Relaxed structures from a DFT study of interstitial H in amorphous In-Ga-Zn oxide (In:Ga:Zn = 4:2:3)

They can include metastable forms and reference structures, such as a clean host or a free molecule. Learned potentials proposed many of the starting structures, and made any amorphous part.

A periodic cell (Ga16HIn32O96Zn24, charge -1), relaxed in HSE06:
169
Lattice="12.8314 0 0 0 12.8314 0 0 0 12.8314" pbc="T T T"
O 11.677 1.496 0.062
O 4.809 2.726 0.076
Zn 7.27 9.449 0.158
In 6.767 1.856 0.291
O 0.77 12.26 0.282
O 5.337 10.303 0.418
O 9.629 12.487 0.446
O 12.372 4.415 0.496
Zn 4.055 8.902 0.644
O 2.188 9.31 0.583
Zn 0.614 1.329 0.678
O 8.699 2.758 0.678
O 6.338 5.618 0.719
Zn 8.395 6.186 0.797
O 2.047 2.32 1.134
In 1.748 4.366 1.103
O 1.937 6.457 1.071
In 3.784 1.043 1.167
O 7.767 7.935 1.217
Zn 5.225 4.15 1.422
O 11.764 7.091 1.357
O 5.861 0.455 1.508
In 10.253 1.541 1.589
Zn 11.346 9.059 1.638
O 7.672 10.653 1.749
In 1.651 10.918 1.693
O 9.114 5.088 2.217
O 3.497 11.807 2.194
In 11.323 5.029 2.313
Zn 6.38 6.996 2.279
O 4.668 7.822 2.268
In 5.717 11.273 2.259
O 6.537 3.079 2.386
Zn 3.425 6.386 2.42
In 9.363 11.583 2.375
O 3.608 4.48 2.466
O 11.207 12.68 2.466
O 0.286 9.406 2.63
Ga 8.32 3.364 2.711
In 0.773 7.345 2.691
O 11.051 3.022 2.885
Zn 8.044 8.947 2.921
O 0.553 5.181 3.022
O 9.989 9.6 2.983
O 8.743 1.516 3.19
O 3.95 1.488 3.31
Zn 5.936 1.412 3.438
O 1.079 11.888 3.494
O 6.141 9.633 3.75
O 7.669 7.093 3.826
Ga 12.275 12.613 3.9
Zn 3.539 3.213 4.038
O 10.827 6.229 4.005
O 2.566 7.362 3.959
Ga 9.029 5.897 4.127
In 4.378 8.55 4.228
O 5.566 12.305 4.16
In 3.39 12.402 4.226
O 8.618 11.738 4.334
O 1.664 2.796 4.379
O 8.797 4.039 4.459
Ga 0.785 4.359 4.626
In 0.59 10.035 4.639
O 2.979 10.153 4.754
In 10.599 2.742 4.927
O 0.121 7.86 4.896
Ga 8.276 0.659 5.019
Zn 9.956 10.12 4.968
O 11.615 11.256 5.027
O 12.343 1.149 5.127
O 6.883 2.005 5.204
O 5.338 7.036 5.268
In 6.766 10.911 5.346
O 12.067 4.049 5.577
Ga 1.231 1.608 5.702
O 2.169 0.064 5.832
O 9.82 1.11 5.917
O 4.284 3.509 5.894
Zn 5.087 5.277 5.929
In 11.267 6.993 5.908
Zn 7.742 3.575 6.048
O 1.78 5.176 5.954
In 1.763 7.204 6.013
O 8.223 9.405 6.01
O 9.142 6.582 6.057
In 7.185 7.469 6.142
O 5.145 10.421 6.546
O 7.4 12.604 6.505
Zn 11.212 12.668 6.474
O 10.963 8.987 6.592
Ga 3.325 9.994 6.594
Zn 5.596 1.971 6.69
O 6.885 5.163 6.739
O 0.989 10.205 6.673
O 3.359 8.161 6.864
O 9.463 3.501 7.07
O 1.326 2.515 7.315
O 4.399 0.683 7.4
In 2.878 4.056 7.504
Zn 1.611 12.032 7.546
In 12.535 3.975 7.599
Zn 9.357 5.381 7.572
Ga 12.522 9.312 7.619
O 11.357 5.779 7.73
O 0.491 7.671 7.742
Zn 9.367 9.502 7.659
O 4.386 5.519 7.868
O 10.041 11.575 7.858
Ga 8.338 12.275 8.032
O 12.551 12.641 7.959
Ga 4.38 7.337 8.235
O 6.171 7.837 8.167
O 3.1 10.906 8.156
In 5.184 11.672 8.248
O 6.398 2.709 8.458
O 7.173 11.026 8.627
O 11.735 2.381 8.671
O 1.279 4.936 8.679
In 9.659 2.487 8.797
In 6.323 4.777 8.796
Ga 3.732 1.307 9.007
O 8.41 0.893 9.186
O 8.366 5.229 9.217
O 11.862 9.868 9.237
O 2.091 0.445 9.276
Ga 0.299 1.225 9.255
In 12.677 6.549 9.337
O 8.946 8.689 9.341
Ga 11.443 11.675 9.252
O 3.485 3.071 9.441
O 3.334 7.699 9.689
In 6.854 9.238 9.749
Zn 3.152 9.63 9.764
O 5.192 0.466 9.86
Ga 6.78 1.545 9.974
O 4.971 10.347 10.034
Zn 1.627 3.918 10.316
In 8.932 6.775 10.43
O 12.522 12.658 10.52
O 5.385 5.185 10.632
O 11.01 7.253 10.625
O 12.428 4.95 10.703
O 1.703 10.367 10.708
O 10.222 11.459 10.737
O 0.754 2.27 10.787
O 9.989 2.911 10.796
In 10.453 9.335 10.918
O 7.107 7.544 11.136
O 7.119 2.972 11.206
O 0.779 7.418 11.239
In 1.845 12.312 11.191
Zn 4.315 3.684 11.27
O 7.359 10.498 11.42
In 2.705 6.735 11.523
O 7.009 0.38 11.63
In 11.878 3.15 11.575
In 5.422 11.705 11.613
Zn 8.543 12.012 11.66
Ga 8.695 3.679 11.814
O 2.604 4.663 11.841
Ga 5.876 6.423 11.898
Zn 0.816 9.29 12
O 9.194 5.419 12.075
H 9.378 8.709 12.213
O 3.609 12.748 12.189
In 12.087 6.323 12.276
O 4.409 7.388 12.34
In 11.539 12.101 12.388
O 11.834 9.923 12.664

A periodic cell (Ga16HIn32O96Zn24, charge +1), relaxed in r2SCAN:
169
Lattice="12.8314 0 0 0 12.8314 0 0 0 12.8314" pbc="T T T"
O 4.799 2.682 0.14
Zn 0.635 1.533 0.201
O 0.748 12.341 0.233
In 6.735 1.714 0.331
O 12.398 4.547 0.315
Zn 7.286 9.674 0.262
O 5.418 10.351 0.344
O 2.2 9.387 0.404
O 9.585 12.518 0.455
Zn 4.07 8.962 0.593
O 8.627 2.666 0.731
O 6.294 5.598 0.792
Zn 8.415 6.157 0.811
O 2.014 6.517 1.035
O 1.998 2.345 1.093
In 1.768 4.397 1.098
O 7.784 7.955 1.054
In 3.696 1.056 1.222
Zn 5.236 4.09 1.499
O 11.845 7.166 1.495
O 5.787 0.408 1.563
In 10.346 1.6 1.562
In 1.63 10.963 1.626
Zn 11.398 9.136 1.666
O 7.677 10.69 1.856
O 9.153 5.062 2.184
Zn 6.385 7.071 2.229
O 4.662 7.898 2.217
O 3.509 11.752 2.19
In 11.372 5.052 2.281
In 5.671 11.257 2.317
Zn 3.508 6.386 2.405
In 9.393 11.66 2.419
O 11.273 12.689 2.398
O 6.521 3.007 2.462
O 3.606 4.48 2.493
O 0.365 9.471 2.612
Ga 8.309 3.337 2.711
In 0.823 7.379 2.716
O 11.17 3.054 2.848
Zn 8.13 8.931 2.879
O 0.616 5.175 2.987
O 10.019 9.642 2.986
O 3.898 1.48 3.344
O 8.909 1.559 3.299
Zn 5.882 1.384 3.511
O 1.148 11.941 3.495
O 7.711 7.143 3.72
O 6.139 9.624 3.75
Ga 12.326 12.653 3.851
O 10.852 6.25 3.968
O 2.63 7.306 3.969
Zn 3.528 3.222 4.062
Ga 9.05 5.914 4.072
In 4.388 8.557 4.239
O 5.533 12.303 4.228
In 3.333 12.393 4.25
O 1.673 2.807 4.448
O 8.769 4.074 4.427
O 8.638 11.747 4.392
Ga 0.744 4.35 4.614
In 0.643 10.085 4.665
O 2.991 10.155 4.816
In 10.552 2.685 4.871
O 0.185 7.9 4.867
Zn 10.001 10.131 4.981
O 11.654 11.282 4.984
Ga 8.277 0.641 5.116
O 12.313 1.167 5.111
O 6.899 1.984 5.228
O 5.374 7.015 5.235
In 6.783 10.885 5.349
O 12.006 4.044 5.528
Ga 1.194 1.6 5.74
In 11.305 7.022 5.849
O 2.142 0.067 5.894
O 4.277 3.51 5.91
Zn 5.07 5.279 5.916
O 9.806 1.088 6.041
Zn 7.734 3.598 6.005
O 9.152 6.609 5.992
In 1.81 7.203 6.005
O 8.245 9.389 6.04
O 1.631 5.163 6.066
In 7.197 7.471 6.139
Zn 11.227 12.645 6.448
O 11.033 9.01 6.56
O 5.217 10.312 6.608
O 7.353 12.559 6.589
Zn 5.615 1.965 6.697
O 6.883 5.179 6.715
Ga 3.361 9.986 6.659
O 1.028 10.247 6.735
O 3.408 8.144 6.892
O 9.505 3.516 6.969
O 4.431 0.656 7.381
O 1.261 2.501 7.379
In 2.847 4.038 7.508
In 12.474 3.99 7.55
Zn 9.396 5.391 7.459
Zn 9.443 9.435 7.65
Zn 1.636 12.033 7.604
O 11.395 5.857 7.686
O 0.58 7.708 7.747
Ga 12.557 9.329 7.659
O 10.076 11.5 7.831
O 4.355 5.5 7.872
O 12.543 12.703 7.947
Ga 8.402 12.234 8.054
O 3.192 10.93 8.226
In 5.29 11.648 8.239
Ga 4.354 7.305 8.311
O 6.181 7.726 8.284
O 6.438 2.696 8.444
In 9.556 2.543 8.742
O 11.695 2.515 8.818
In 6.341 4.788 8.755
O 7.263 11.004 8.773
O 1.219 4.811 8.866
Ga 3.732 1.274 8.967
O 8.453 5.07 9.125
O 8.402 0.862 9.198
Ga 0.276 1.301 9.239
Ga 11.485 11.696 9.231
O 2.067 0.497 9.278
In 0.042 6.502 9.289
O 9.071 8.458 9.275
O 11.834 9.854 9.271
O 3.558 3.046 9.447
O 3.247 7.669 9.726
In 6.982 9.147 9.73
Zn 3.231 9.61 9.808
O 5.169 0.426 9.86
Ga 6.763 1.486 9.93
O 5.101 10.268 10.138
Zn 1.904 3.754 10.378
In 9.303 6.442 10.366
O 11.529 5.405 10.532
O 12.553 12.708 10.498
O 5.462 5.151 10.629
O 1.66 10.326 10.575
O 10.238 11.603 10.69
O 9.846 2.816 10.779
O 0.69 2.376 10.866
In 10.215 9.5 10.903
In 1.781 12.258 11.14
O 0.672 7.407 11.194
O 7.25 7.368 11.18
O 6.987 2.808 11.252
Zn 4.462 3.649 11.334
In 11.738 3.377 11.362
O 8.125 10.033 11.435
In 5.216 11.788 11.611
Zn 8.553 11.998 11.635
O 6.957 0.174 11.654
In 2.664 6.809 11.664
O 10.337 7.635 11.7
Ga 8.575 3.52 11.854
O 2.695 4.694 11.866
Zn 0.7 9.362 11.909
Ga 5.853 6.326 11.959
H 7.666 7.79 11.963
O 8.977 5.249 12.083
O 3.49 12.802 12.197
O 4.493 7.475 12.258
In 11.972 6.511 12.353
In 11.514 12.203 12.398
O 11.736 9.984 12.647
O 11.607 1.626 12.736

A periodic cell (Ga16HIn32O96Zn24, charge +1), relaxed in HSE06:
169
Lattice="12.8314 0 0 0 12.8314 0 0 0 12.8314" pbc="T T T"
O 4.815 2.69 0.122
In 6.742 1.722 0.306
Zn 7.274 9.688 0.262
O 5.407 10.368 0.345
O 0.734 12.311 0.274
O 12.402 4.539 0.359
O 2.198 9.384 0.424
Zn 0.58 1.443 0.506
O 9.607 12.503 0.46
Zn 4.071 8.96 0.588
O 8.631 2.656 0.701
O 6.291 5.605 0.784
Zn 8.385 6.111 0.819
O 1.99 6.507 1.037
O 7.785 7.947 1.024
O 2.015 2.356 1.115
In 1.766 4.402 1.091
In 3.723 1.07 1.22
O 5.794 0.421 1.545
Zn 5.242 4.09 1.492
O 11.84 7.149 1.48
In 10.306 1.582 1.572
In 1.646 10.939 1.648
Zn 11.411 9.124 1.657
O 7.678 10.693 1.855
O 9.154 5.042 2.193
Zn 6.384 7.083 2.215
O 4.66 7.894 2.22
O 3.509 11.758 2.196
In 11.367 5.044 2.298
In 5.679 11.272 2.311
Zn 3.478 6.399 2.402
In 9.396 11.647 2.416
O 11.255 12.703 2.43
O 6.531 3.021 2.455
O 3.608 4.493 2.473
O 0.37 9.446 2.625
Ga 8.312 3.334 2.725
In 0.808 7.364 2.724
O 11.145 3.043 2.846
Zn 8.146 8.92 2.854
O 0.603 5.179 2.994
O 10.024 9.644 2.972
O 3.911 1.478 3.335
O 8.874 1.549 3.27
Zn 5.898 1.391 3.499
O 1.136 11.913 3.496
O 7.722 7.136 3.695
O 6.123 9.642 3.742
Ga 12.321 12.631 3.868
Zn 3.526 3.225 4.042
O 10.843 6.235 3.981
O 2.618 7.328 3.969
Ga 9.042 5.907 4.087
In 4.392 8.557 4.225
O 5.539 12.304 4.213
In 3.352 12.388 4.242
O 1.671 2.812 4.419
O 8.786 4.063 4.44
O 8.639 11.745 4.375
Ga 0.759 4.357 4.617
In 0.642 10.07 4.665
O 3.006 10.148 4.816
In 10.575 2.693 4.867
O 0.174 7.887 4.881
Zn 9.995 10.136 4.974
O 11.657 11.268 4.996
Ga 8.286 0.641 5.103
O 12.34 1.152 5.114
O 6.903 1.979 5.231
O 5.391 7.051 5.25
In 6.78 10.888 5.338
O 12.028 4.029 5.531
Ga 1.22 1.605 5.717
O 2.167 0.072 5.872
O 4.278 3.532 5.893
Zn 5.08 5.303 5.923
In 11.293 7.011 5.855
O 9.826 1.102 5.993
Zn 7.743 3.592 6.019
O 1.667 5.183 6.032
O 9.14 6.602 5.999
In 1.801 7.217 6.011
O 8.232 9.389 6.042
In 7.2 7.478 6.168
Zn 11.242 12.658 6.457
O 11.023 8.989 6.562
Ga 3.389 9.978 6.649
O 5.227 10.343 6.612
O 7.384 12.549 6.564
Zn 5.593 1.976 6.685
O 6.88 5.182 6.72
O 1.015 10.226 6.72
O 3.396 8.142 6.902
O 9.475 3.509 7.014
O 1.311 2.525 7.334
O 4.438 0.653 7.4
In 12.5 3.975 7.544
In 2.86 4.055 7.482
Zn 9.408 5.383 7.483
Zn 9.443 9.446 7.646
Zn 1.642 12.022 7.58
O 11.406 5.834 7.674
Ga 12.55 9.315 7.65
O 0.569 7.698 7.763
O 10.07 11.518 7.837
O 4.362 5.512 7.878
Ga 8.391 12.234 8.049
O 12.559 12.664 7.958
O 3.187 10.916 8.209
Ga 4.352 7.316 8.318
O 6.169 7.769 8.293
In 5.267 11.655 8.254
O 6.404 2.709 8.437
O 11.703 2.427 8.671
In 9.616 2.487 8.74
O 1.234 4.829 8.814
In 6.336 4.783 8.75
O 7.235 11.037 8.781
Ga 3.722 1.281 8.971
O 8.412 5.159 9.13
O 8.391 0.875 9.178
Ga 0.27 1.28 9.239
Ga 11.491 11.682 9.232
O 2.067 0.495 9.286
In 0.035 6.482 9.29
O 9.031 8.499 9.281
O 11.824 9.848 9.257
O 3.55 3.052 9.436
O 3.267 7.685 9.742
In 6.968 9.186 9.734
Zn 3.216 9.627 9.813
O 5.163 0.449 9.873
Ga 6.755 1.503 9.904
O 5.093 10.3 10.151
Zn 1.885 3.763 10.333
In 9.199 6.503 10.396
O 12.547 12.7 10.512
O 5.47 5.138 10.629
O 11.638 5.347 10.567
O 1.678 10.372 10.619
O 10.242 11.6 10.688
O 0.655 2.401 10.773
O 9.918 2.835 10.761
In 10.207 9.508 10.896
O 7.035 2.794 11.232
O 0.678 7.408 11.197
O 7.22 7.398 11.219
In 1.767 12.302 11.168
Zn 4.425 3.654 11.315
In 11.786 3.36 11.443
O 8.127 10.038 11.439
O 10.391 7.626 11.614
In 5.204 11.811 11.619
Zn 8.552 11.998 11.643
O 6.949 0.167 11.664
In 2.648 6.802 11.654
Ga 8.618 3.509 11.825
O 2.661 4.695 11.847
Zn 0.707 9.364 11.911
Ga 5.831 6.318 11.954
H 7.608 7.784 12.034
O 8.982 5.247 12.073
O 3.482 12.815 12.213
In 11.982 6.493 12.343
O 4.462 7.441 12.279
In 11.514 12.187 12.387
O 11.725 9.985 12.64
O 11.63 1.612 12.796

A periodic cell (Ga16HIn32O96Zn24, charge +1), relaxed in r2SCAN:
169
Lattice="12.8314 0 0 0 12.8314 0 0 0 12.8314" pbc="T T T"
O 11.593 1.564 0.063
Zn 3.964 9.195 0.07
Zn 7.254 9.396 0.13
In 6.767 1.705 0.175
O 4.857 2.691 0.173
O 5.408 10.38 0.226
O 6.46 5.234 0.281
O 0.694 12.301 0.295
O 12.406 4.457 0.45
O 2.144 9.345 0.445
O 9.515 12.569 0.43
Zn 0.506 1.397 0.721
O 8.43 2.865 0.806
Zn 8.142 6.128 0.935
O 1.943 6.503 0.975
In 1.731 4.361 1.115
In 3.747 1.105 1.244
O 1.989 2.296 1.202
O 7.382 7.845 1.216
Zn 5.282 4.206 1.425
O 11.799 7.135 1.415
In 10.114 1.613 1.59
Zn 11.353 9.089 1.637
In 1.627 10.944 1.643
O 5.917 0.57 1.664
O 7.62 10.612 1.692
H 5.938 7.537 1.78
Zn 3.524 6.442 2.103
O 3.526 11.797 2.14
In 5.705 11.29 2.215
In 11.351 5.047 2.302
O 9.161 5.183 2.308
In 9.33 11.537 2.313
O 3.582 4.487 2.383
O 5.213 7.241 2.435
O 11.126 12.732 2.447
O 0.308 9.46 2.583
In 0.811 7.371 2.661
Ga 8.237 3.537 2.846
Zn 7.914 8.8 2.846
O 11.068 3.023 2.865
O 9.922 9.551 2.925
O 6.478 4.143 3.003
O 0.61 5.186 3.003
O 8.547 1.657 3.174
O 3.973 1.509 3.367
Zn 6.336 6.004 3.53
O 1.103 11.949 3.465
Zn 5.919 1.295 3.598
O 6.109 9.604 3.668
O 2.725 7.37 3.773
Ga 12.258 12.642 3.838
Zn 3.545 3.282 3.994
O 7.86 7.13 4.018
O 11.009 6.244 4.078
In 4.46 8.478 4.188
O 5.517 12.235 4.182
In 3.339 12.378 4.22
Ga 9.229 5.931 4.269
O 8.565 11.776 4.261
O 1.695 2.817 4.429
O 8.923 4.081 4.585
Ga 0.795 4.379 4.633
In 0.625 10.08 4.635
O 3.013 10.14 4.741
O 0.264 7.902 4.836
In 10.656 2.743 4.93
Zn 9.986 10.064 4.891
Ga 8.263 0.668 5.01
O 11.617 11.257 4.958
O 12.343 1.159 5.101
O 6.873 2.017 5.208
O 5.467 6.879 5.171
In 6.809 10.878 5.291
O 12.1 4.067 5.624
Ga 1.219 1.609 5.721
O 2.159 0.065 5.856
O 9.818 1.098 5.864
O 4.258 3.472 5.903
In 1.889 7.228 5.928
O 1.798 5.206 5.965
Zn 5.122 5.186 5.986
In 11.442 7.002 5.99
O 8.288 9.423 5.986
Zn 7.823 3.545 6.126
O 9.29 6.605 6.183
In 7.3 7.453 6.246
Zn 11.208 12.659 6.423
O 11.082 9.023 6.539
O 7.39 12.571 6.519
Zn 5.553 1.999 6.646
Ga 3.394 9.998 6.577
O 5.244 10.335 6.554
O 1.064 10.245 6.691
O 6.948 5.17 6.762
O 3.49 8.146 6.8
O 9.546 3.486 7.146
O 4.421 0.651 7.348
O 1.257 2.48 7.382
In 2.849 4.056 7.5
Zn 9.446 5.375 7.642
Ga 12.598 9.345 7.635
Zn 9.485 9.506 7.59
Zn 1.648 12.035 7.569
In 12.471 3.951 7.675
O 0.548 7.672 7.679
O 4.37 5.529 7.828
O 11.425 5.814 7.816
O 10.072 11.558 7.803
O 12.555 12.713 7.918
Ga 8.394 12.295 8.025
O 6.202 7.802 8.156
O 3.2 10.906 8.161
In 5.285 11.676 8.182
Ga 4.396 7.324 8.275
O 6.415 2.717 8.368
In 6.322 4.778 8.788
O 1.293 4.857 8.8
O 7.235 11.111 8.8
Ga 3.713 1.296 8.928
O 11.683 2.458 8.895
In 9.572 2.64 8.987
O 2.09 0.445 9.244
O 8.406 0.918 9.18
Ga 0.314 1.288 9.223
O 8.991 8.577 9.188
O 11.892 9.914 9.231
Ga 11.491 11.739 9.202
O 8.42 5.068 9.28
In 0.025 6.523 9.33
O 3.551 3.057 9.404
O 3.351 7.722 9.733
In 6.963 9.208 9.715
Zn 3.187 9.658 9.746
O 5.166 0.484 9.825
Ga 6.758 1.544 9.851
O 5.071 10.297 10.102
Zn 1.868 3.761 10.341
O 5.267 5.256 10.516
In 8.938 6.684 10.467
O 12.547 12.71 10.503
O 11.992 5.112 10.624
O 10.232 11.635 10.648
O 1.749 10.414 10.703
O 0.776 2.29 10.829
In 10.254 9.517 10.818
O 9.838 2.884 11.015
O 7.089 7.524 11.055
O 10.724 7.546 11.067
O 7.024 2.887 11.161
O 0.721 7.427 11.195
In 1.751 12.391 11.202
Zn 4.478 3.717 11.374
O 8.203 10.028 11.45
In 11.839 3.216 11.496
In 5.196 11.851 11.508
O 6.956 0.182 11.592
In 2.667 6.732 11.604
Zn 8.526 11.952 11.62
Ga 5.865 6.416 11.839
Ga 8.51 3.779 11.926
O 2.676 4.636 11.876
Zn 0.664 9.354 11.875
O 3.513 0.029 12.217
O 9.156 5.46 12.203
In 11.956 6.379 12.3
In 11.467 12.21 12.375
O 4.415 7.371 12.494
O 11.668 9.97 12.612

A periodic cell (Ga16HIn32O96Zn24, charge +1), relaxed in HSE06:
169
Lattice="12.8314 0 0 0 12.8314 0 0 0 12.8314" pbc="T T T"
O 11.589 1.581 0.058
Zn 3.946 9.208 0.092
Zn 7.242 9.394 0.135
In 6.76 1.696 0.169
O 4.869 2.687 0.174
O 5.391 10.394 0.235
O 6.384 5.277 0.298
O 0.703 12.309 0.301
O 12.407 4.489 0.441
O 9.542 12.561 0.438
O 2.126 9.366 0.463
Zn 0.511 1.406 0.698
O 8.434 2.831 0.767
Zn 8.107 6.097 0.933
O 1.942 6.501 0.979
In 1.734 4.372 1.111
In 3.745 1.107 1.237
O 1.999 2.315 1.162
O 7.383 7.841 1.225
Zn 5.277 4.191 1.442
O 11.818 7.134 1.428
In 10.117 1.613 1.581
Zn 11.36 9.088 1.642
O 5.908 0.572 1.66
O 7.611 10.628 1.689
In 1.613 10.947 1.658
H 5.932 7.541 1.781
Zn 3.515 6.439 2.127
O 3.511 11.801 2.142
In 5.704 11.297 2.211
In 11.349 5.061 2.299
O 9.161 5.171 2.31
In 9.321 11.541 2.309
O 3.572 4.49 2.384
O 5.205 7.258 2.43
O 11.106 12.741 2.469
O 0.315 9.443 2.607
In 0.816 7.367 2.669
O 11.071 3.035 2.834
Zn 7.911 8.801 2.842
Ga 8.247 3.538 2.86
O 9.916 9.568 2.914
O 6.497 4.157 3
O 0.604 5.192 3
O 8.572 1.675 3.167
O 3.966 1.497 3.354
Zn 6.345 6.028 3.517
O 1.083 11.918 3.476
Zn 5.908 1.279 3.6
O 6.101 9.612 3.674
O 2.724 7.381 3.78
Ga 12.244 12.617 3.845
Zn 3.537 3.268 3.986
O 7.877 7.123 4.032
O 11.006 6.23 4.086
In 4.463 8.479 4.185
O 8.552 11.787 4.245
O 5.507 12.223 4.172
In 3.343 12.361 4.209
Ga 9.232 5.916 4.287
O 1.683 2.821 4.394
O 8.944 4.069 4.595
Ga 0.796 4.382 4.625
In 0.612 10.064 4.646
O 3.023 10.132 4.743
In 10.675 2.723 4.877
O 0.267 7.888 4.857
Zn 9.962 10.077 4.883
Ga 8.274 0.668 5.015
O 11.604 11.242 4.969
O 12.356 1.136 5.094
O 6.878 2.003 5.205
O 5.474 6.893 5.163
In 6.806 10.88 5.29
O 12.106 4.023 5.601
Ga 1.234 1.609 5.688
O 2.18 0.072 5.835
O 9.836 1.114 5.847
O 4.254 3.481 5.891
In 1.887 7.228 5.942
O 1.787 5.212 5.962
Zn 5.122 5.199 5.991
In 11.433 6.998 5.983
O 8.289 9.422 5.987
Zn 7.839 3.543 6.137
O 9.293 6.594 6.197
In 7.308 7.439 6.245
Zn 11.218 12.661 6.436
O 7.419 12.558 6.506
Zn 5.541 2.009 6.641
O 11.094 8.994 6.563
Ga 3.41 9.994 6.569
O 5.247 10.359 6.554
O 6.942 5.172 6.747
O 1.048 10.238 6.686
O 3.487 8.145 6.8
O 9.521 3.489 7.191
O 1.3 2.496 7.327
O 4.435 0.645 7.369
In 2.86 4.051 7.487
Zn 1.649 12.038 7.548
In 12.503 3.921 7.634
Ga 12.606 9.327 7.65
Zn 9.495 9.486 7.596
Zn 9.482 5.375 7.679
O 0.589 7.677 7.715
O 4.367 5.529 7.826
O 11.478 5.79 7.777
O 10.075 11.56 7.816
O 12.562 12.688 7.938
Ga 8.389 12.27 8.023
O 6.201 7.816 8.145
O 3.193 10.902 8.145
In 5.27 11.67 8.193
Ga 4.402 7.322 8.271
O 6.408 2.737 8.356
O 11.713 2.416 8.816
O 1.296 4.82 8.793
In 6.342 4.793 8.775
O 7.217 11.099 8.779
Ga 3.714 1.291 8.936
In 9.63 2.547 8.955
O 8.389 0.903 9.165
O 8.999 8.594 9.219
O 11.89 9.895 9.242
Ga 11.499 11.713 9.212
O 2.088 0.456 9.269
Ga 0.304 1.259 9.261
O 8.389 5.177 9.273
In 0.074 6.476 9.306
O 3.552 3.052 9.386
O 3.355 7.713 9.727
In 6.962 9.218 9.712
Zn 3.192 9.65 9.73
O 5.175 0.492 9.832
Ga 6.749 1.56 9.82
O 5.07 10.319 10.098
Zn 1.898 3.731 10.337
O 5.296 5.261 10.504
In 8.896 6.712 10.523
O 12.564 12.688 10.519
O 11.957 5.166 10.626
O 1.775 10.405 10.719
O 10.246 11.638 10.659
O 0.73 2.32 10.826
In 10.232 9.533 10.841
O 9.874 2.898 10.958
O 7.031 2.865 11.148
O 7.052 7.566 11.073
O 0.713 7.425 11.183
In 1.768 12.365 11.212
O 10.601 7.591 11.26
Zn 4.502 3.748 11.391
In 11.837 3.27 11.518
O 8.188 10.044 11.453
In 5.202 11.854 11.513
O 6.949 0.167 11.616
In 2.651 6.738 11.605
Zn 8.53 11.955 11.647
Ga 5.835 6.44 11.832
Ga 8.525 3.733 11.888
O 2.677 4.651 11.864
Zn 0.663 9.363 11.879
O 3.519 0.028 12.216
O 9.086 5.42 12.194
In 11.964 6.419 12.302
In 11.479 12.215 12.379
O 4.383 7.398 12.468
O 11.681 9.999 12.626
